Relaxed structures: Fm-3m Al(111) on R-3 ZnPtF6(01-12)

4 cells of Al(111) on 1 of ZnPtF6(01-12), with [1-21] along [2-1-10]; the film is strained by +0.3% and −4.3% in the plane and +1.8% along its normal. The learned potential PET-MAD placed the film on the substrate, for up to three pairs of terminations. DFT then relaxed up to 6 Å on each side of the interface, with the rest of the substrate held and the rest of the film rigid, and the same atoms of each slab alone.

The interface (Al24F30Pt5Zn5), relaxed in r2SCAN+rVV10:
64
Lattice="4.8846 0 0 0 5.3852 0 0 0 46.08" pbc="T T F"
F 3.167 4.907 7.025
F 0.874 0.302 8.197
F 1.583 2.999 8.177
Pt 2.44 4.661 8.751
Zn 0.079 1.945 8.936
F 3.281 0.951 9.305
F 4.012 3.636 9.281
F 1.676 4.379 10.572
F 0.845 1.685 10.723
F 3.326 2.418 11.847
F 4.087 5.148 11.865
Zn 2.434 4.13 12.422
Pt 0.007 1.435 12.465
F 1.589 0.464 13.04
F 0.797 3.119 13.025
F 4.093 1.187 14.217
F 3.234 3.893 14.284
F 1.645 1.961 15.476
F 0.853 4.616 15.461
Zn 0 0.955 16.052
Pt 2.442 3.647 16.052
F 4.031 2.679 16.644
F 3.24 5.334 16.629
F 1.651 3.402 17.82
F 0.791 0.723 17.888
F 3.296 1.446 19.065
F 4.087 4.176 19.08
Pt 4.872 0.482 19.648
Zn 2.46 3.165 19.675
F 0.803 2.155 20.239
F 1.515 4.856 20.314
F 4.095 0.263 21.433
F 3.217 3.07 21.48
Zn 4.539 4.002 22.473
F 0.613 2.391 23.011
F 1.194 4.979 23.228
Pt 2.133 1.307 23.639
F 3.21 3.032 24.126
F 3.658 0.077 24.213
F 4.757 1.733 25.488
Al 3.529 3.064 25.949
Al 3.699 0.199 26.087
Al 1.474 1.585 26.446
Al 1.21 4.314 26.517
Al 0.579 0.316 28.71
Al 3.078 1.649 28.672
Al 0.59 2.977 28.726
Al 3.044 4.333 28.68
Al 2.189 0.298 31.043
Al 4.632 1.644 31.043
Al 2.189 2.991 31.043
Al 4.632 4.337 31.043
Al 3.817 0.298 33.381
Al 1.375 1.644 33.381
Al 3.817 2.991 33.381
Al 1.375 4.337 33.381
Al 0.538 0.292 35.714
Al 2.98 1.638 35.714
Al 0.538 2.985 35.714
Al 2.98 4.331 35.714
Al 2.152 0.287 38.072
Al 4.594 1.634 38.072
Al 2.152 2.98 38.072
Al 4.594 4.326 38.072

The strained slab of Fm-3m Al(111) alone (Al24), relaxed in r2SCAN+rVV10:
24
Lattice="4.8846 0 0 0 5.3852 0 0 0 25.6" pbc="T T F"
Al 4.307 0.841 6.963
Al 1.865 2.187 6.964
Al 4.307 3.534 6.964
Al 1.865 4.88 6.963
Al 1.014 0.842 9.32
Al 3.456 2.188 9.32
Al 1.014 3.534 9.32
Al 3.456 4.881 9.32
Al 2.622 0.842 11.63
Al 0.18 2.189 11.63
Al 2.622 3.535 11.63
Al 0.18 4.881 11.63
Al 4.25 0.842 13.968
Al 1.808 2.189 13.968
Al 4.25 3.535 13.968
Al 1.808 4.881 13.968
Al 0.971 0.836 16.3
Al 3.413 2.183 16.3
Al 0.971 3.529 16.3
Al 3.413 4.875 16.3
Al 2.585 0.832 18.659
Al 0.142 2.178 18.659
Al 2.585 3.524 18.659
Al 0.142 4.871 18.659
